Relaxed surfaces of Sc2Si2O7 (P-1)

Miller indices refer to the conventional cell with roughly a = 5.1 Å, b = 8.0 Å, c = 14.3 Å, alpha = 87.6°, beta = 118.6°, gamma = 96.0°. A slab's termination, or an adsorbate's site, needn't be the most stable one. Unless it was free, the lattice is the bulk crystal's, which may come from another functional.

A (10-2) slab (84 O, 24 Sc and 24 Si atoms), relaxed in r2SCAN:
132
Lattice="8.0326 0 0 -0.3457 12.9919 0 0 0 30.222" pbc="T T F"
O 2.36 6.94 7.251
O 1.815 0.463 7.391
O 1.772 4.189 7.449
O 2.043 10.713 7.424
Sc 2.58 8.848 7.742
Sc 1.678 2.31 8.131
Si 2.132 5.603 8.145
Si 1.541 12.06 8.208
O 4.351 9.399 8.792
O 0.1 11.689 8.919
O 7.697 2.84 8.971
O 3.502 5.311 9.046
O 0.908 5.945 9.233
O 3.403 2.665 9.446
O 2.646 12.264 9.44
O -0.223 9.089 9.45
O 2.364 8.297 9.669
Sc 4.439 11.355 9.667
Sc 7.373 4.75 9.802
O 1.321 1.313 9.944
Si 3.895 4.107 10.053
Si -0.282 10.588 10.056
Si 3.824 8.713 10.201
Si 0.073 2.191 10.426
O 5.014 0.202 10.456
O 5.482 4.149 10.48
Sc 0.611 7.687 10.5
O 6.235 10.93 10.597
O 6.97 6.517 10.737
Sc 3.111 1.027 10.795
O 4.536 7.461 10.876
O 0.287 3.622 11.225
O 3.785 10.035 11.191
O 7.2 1.282 11.37
O 0.645 10.638 11.388
O 3.248 4.266 11.553
Si 5.768 0.726 11.789
Si 5.865 7.136 11.755
O 4.753 1.885 12.312
O 1.689 8.157 12.298
O 1.918 1.782 12.433
O 6.454 8.493 12.376
Sc 2.163 10.303 12.552
Sc 5.108 3.933 12.68
Sc 5.918 10.404 12.652
Sc 1.649 3.871 12.757
O 2.456 12.416 12.83
O 5.616 6.019 12.902
O 5.455 12.536 12.885
O 0.844 5.726 13.066
Si 1.817 0.571 13.504
Si 1.587 7.099 13.528
O 4.233 10.382 13.847
O 0.313 0.123 13.892
O 6.67 3.874 14.003
O 3.075 6.778 14.126
O 3.544 4.144 14.163
O 7.227 10.62 14.223
Sc 4.142 12.889 14.481
Sc 6.927 6.269 14.585
O 1.902 9.875 14.589
O 1.085 3.128 14.656
O 0.593 7.585 14.702
O 2.6 0.876 14.88
Si 3.628 5.559 15.026
Si 7.393 12.073 14.985
Si 7.66 3.546 15.237
Si 3.393 10.06 15.196
O 4.766 1.75 15.342
O 6.428 8.033 15.52
O 5.119 5.743 15.633
Sc 0.093 9.349 15.637
O 5.935 12.49 15.566
Sc 2.878 2.729 15.741
O 7.826 4.999 15.999
O 3.946 8.84 16.096
O 3.477 11.475 16.059
O 0.351 11.744 16.219
O 7.053 2.503 16.33
O 2.787 5.236 16.375
Si 5.549 2.055 16.718
Si 5.434 8.519 16.694
O 6.177 9.892 17.156
O 1.565 3.082 17.337
O 1.405 9.599 17.32
O 4.565 3.203 17.392
Sc 1.912 11.685 17.542
Sc 5.372 11.748 17.465
Sc 1.103 5.214 17.57
Sc 4.858 5.315 17.67
O 5.448 0.844 17.789
O 0.567 7.125 17.845
O 2.613 0.742 17.91
O 5.331 7.461 17.924
Si 1.598 1.9 18.432
Si 1.155 8.483 18.467
O 3.773 11.352 18.669
O 6.375 4.98 18.834
O 0.166 1.344 18.852
O 3.235 5.583 19.031
O 6.734 11.996 18.997
O 2.485 8.157 19.346
Sc 4.255 1.599 19.427
O 0.05 9.101 19.485
O 0.785 4.688 19.625
Sc 6.41 7.931 19.722
O 1.538 11.469 19.742
Si 7.293 0.435 19.796
O 2.352 2.424 19.766
Si 3.197 6.905 20.021
Si 7.302 5.03 20.166
Si 3.125 11.511 20.169
O 6.045 1.313 20.278
Sc 7.68 10.869 20.42
Sc 2.582 4.263 20.555
O 4.656 7.321 20.553
O 4.375 3.354 20.782
O 7.244 6.529 20.772
O 3.617 12.953 20.776
O 6.113 9.673 20.989
O 3.518 10.308 21.176
O 6.921 3.929 21.303
O 7.356 12.778 21.251
O 2.669 6.219 21.43
Si 5.479 3.558 22.014
Sc 5.688 0.316 22.091
Si 4.888 10.015 22.077
Sc 4.44 6.771 22.48
O 5.552 2.164 22.831
O 4.977 4.905 22.798
O 5.249 11.429 22.773
O 4.66 8.678 22.971

A (010) slab (56 O, 16 Sc and 16 Si atoms), relaxed in r2SCAN:
88
Lattice="5.1005 0 0 1.7332 12.5527 0 0 0 31.0939" pbc="T T F"
O 5.155 3.047 8.021
O 4.243 5.729 8.015
O 6.611 12.311 8.374
Sc 3.842 1.455 8.473
O 2.809 3.516 8.657
Si 4.248 4.244 8.677
O 3.549 8.321 8.689
O 3.861 11.072 8.692
Sc 5.043 9.607 8.901
Si 4.29 6.938 9.115
O 1.96 1.064 9.191
Si 2.866 12.199 9.258
O 5.802 7.467 9.395
Sc 1.277 2.946 9.832
O 4.961 4.417 10.172
O 4.591 1.747 10.285
O 3.49 6.474 10.452
O 6.082 9.768 10.567
O 2.521 11.887 10.843
Sc 1.991 7.798 10.938
O 2.636 3.318 11.389
Si 3.784 2.155 11.621
Si 1.957 10.581 11.587
O 3.118 9.43 11.804
Sc 3.743 5.006 12.032
O 2.957 0.85 12.099
O 2.374 6.485 12.535
O 4.837 2.837 12.624
O 5.464 7.895 12.687
O 6.214 10.764 12.964
Sc 4.502 9.584 13.308
O 5.276 5.303 13.437
Si 1.068 6.65 13.472
Si 2.657 0.407 13.613
O 3.615 11.542 13.676
O 2.764 4.345 13.965
Sc 0.933 3.34 14.139
O 4.045 0.406 14.437
O 1.837 1.511 14.501
O 3.214 9.122 14.828
Sc 1.904 11.376 14.873
O 1.43 7.063 15.006
O 5.838 9.596 15.434
Si 3.312 4.324 15.481
Si 1.948 8.47 15.613
O 4.522 3.198 15.66
O 3.83 5.731 16.087
Sc 3.355 1.418 16.221
O 2.045 3.672 16.266
O 3.422 11.283 16.593
O 6.315 12.388 16.657
Sc 4.327 9.454 16.955
O 2.496 8.449 17.129
O 1.645 1.252 17.418
Si 2.602 12.387 17.481
Si 4.192 6.144 17.622
O 5.084 7.491 17.657
Sc 0.757 3.21 17.786
O 4.146 2.03 18.13
O 4.896 4.899 18.407
O 5.523 9.957 18.47
O 2.885 6.309 18.559
O 2.302 11.944 18.995
Sc 1.516 7.788 19.062
O 2.142 3.364 19.29
Si 3.303 2.213 19.507
Si 1.475 10.639 19.473
O 2.623 9.476 19.705
Sc 3.268 4.996 20.156
O 2.738 0.907 20.251
O 4.278 3.026 20.527
O 1.77 6.321 20.642
O 5.769 11.047 20.809
O 5.399 8.377 20.922
Sc 3.983 9.848 21.262
O 4.558 5.327 21.699
Si 2.394 0.595 21.836
O 3.3 11.73 21.903
Si 0.969 5.856 21.979
Sc 5.317 3.187 22.193
O 1.399 1.722 22.402
O 1.711 4.473 22.405
Si 6.112 8.55 22.417
O 2.45 9.278 22.437
Sc 6.518 11.339 22.62
O 3.749 0.483 22.72
O 1.017 7.065 23.079
O 5.205 9.747 23.072

A (10-1) slab (84 O, 24 Sc and 24 Si atoms), relaxed in r2SCAN with the first 58 atoms held:
132
Lattice="8.0326 0 0 -0.0125 12.6718 0 0 0 29.9556" pbc="T T F"
Si 5.764 6.039 11.642
O 6.226 10.082 12.176
O 2.56 11.677 12.153
O 0.868 4.144 12.309
O 5.723 4.564 12.314
O 3.763 8.926 12.263
O 0.62 9.146 12.423
O 6.733 2.13 12.492
O 1.631 6.712 12.6
O 6.486 7.132 12.605
O 1.128 1.194 12.738
O 3.591 2.349 12.651
O 4.781 12.271 12.761
Si 1.589 5.237 13.272
Si 7.716 1.289 13.468
Sc 2.941 0.431 13.579
Sc 2.15 8.589 13.609
O 3.099 4.762 13.671
Sc 5.818 8.696 13.71
Sc 6.964 4.038 13.931
Si 3.658 3.29 14.013
O 7.101 12.534 13.953
Si 5.564 12.062 14.162
O 0.61 5.178 14.558
O 5.135 3.229 14.667
O 7.84 2.275 14.779
O 4.214 8.13 14.845
O 2.363 10.213 14.848
O 5.381 10.56 14.754
O 4.657 0.365 15.107
O 2.807 2.448 15.111
O 1.64 0.018 15.202
O 7.213 8.303 15.177
O 1.886 7.348 15.288
O 6.411 5.4 15.398
Si 1.444 11.188 15.794
Si 3.362 7.288 15.942
Sc 0.056 6.54 16.025
O 7.94 10.716 16.002
Sc 1.203 1.882 16.245
Sc 4.871 1.989 16.347
O 3.921 5.816 16.285
Sc 4.08 10.147 16.376
Si 7.337 9.289 16.488
Si 5.431 5.341 16.683
O 5.892 9.384 17.217
O 2.227 10.979 17.194
O 3.43 8.228 17.304
O 0.534 3.446 17.351
O 5.389 3.866 17.356
O 6.4 1.432 17.533
O 0.287 8.448 17.464
O 1.298 6.014 17.641
O 6.153 6.434 17.646
O 3.258 1.652 17.693
O 0.795 0.496 17.78
O 4.448 11.573 17.803
Si 1.256 4.539 18.314
O 5.018 9.694 7.345
O 7.233 3.39 7.447
O 1.129 1.46 7.583
O 3.634 3.191 7.714
O 2.387 8.074 7.706
O 4.14 12.661 7.881
Sc 3.306 9.772 8.144
Si 7.803 2.051 8.158
O 6.753 0.796 8.311
Sc 2.897 1.483 8.388
O 3.365 5.715 8.655
Si 2.198 6.836 8.707
Sc 6.163 9.678 8.809
Si 5.373 0.209 8.913
Si 3.817 4.155 8.96
Sc 7.288 4.597 8.965
O 0.754 6.179 8.975
O 5.336 4.114 9.591
O 0.006 2.803 9.695
O 5.639 11.411 9.662
O 4.55 8.921 9.828
O 2.682 10.874 9.811
O 4.804 1.203 10.06
O 1.908 0.733 10.178
O 2.98 3.42 10.181
O 2.299 7.698 10.21
O 7.582 8.978 10.153
O 6.814 6.086 10.41
Si 1.784 11.899 10.729
Si 3.744 8.006 10.907
O 0.237 11.407 10.924
Sc 0.326 7.238 11.023
Sc 1.44 2.554 11.16
O 4.301 6.544 11.222
Sc 5.151 2.74 11.256
Sc 4.386 10.908 11.346
Si 7.683 9.997 11.459
Si 7.37 0.581 18.497
Sc 2.622 12.342 18.609
O 2.719 4.034 18.734
Sc 1.869 7.838 18.7
Sc 5.58 8.024 18.796
Sc 6.694 3.34 18.933
Si 3.277 2.572 19.048
O 6.771 11.843 19.031
Si 5.224 11.35 19.226
O 0.207 4.492 19.545
O 4.721 2.88 19.745
O 7.471 1.6 19.802
O 4.041 7.158 19.774
O 5.113 9.845 19.777
O 2.216 9.375 19.896
O 2.47 1.657 20.128
O 4.326 12.375 20.144
O 7.015 7.775 20.26
O 1.369 11.839 20.294
O 1.684 6.463 20.364
O 6.266 4.399 20.98
Sc 7.765 5.981 20.99
Si 3.204 6.423 20.996
Si 1.648 10.369 21.043
Sc 0.857 0.9 21.146
Si 4.823 3.742 21.249
O 3.656 4.863 21.3
Sc 4.123 9.094 21.568
O 0.267 9.782 21.645
Sc 3.714 0.806 21.812
Si 7.251 8.527 21.798
O 2.868 10.589 22.075
O 4.634 2.504 22.249
O 3.386 7.387 22.242
O 5.891 9.118 22.372
O 7.82 7.188 22.508
O 2.002 0.884 22.611
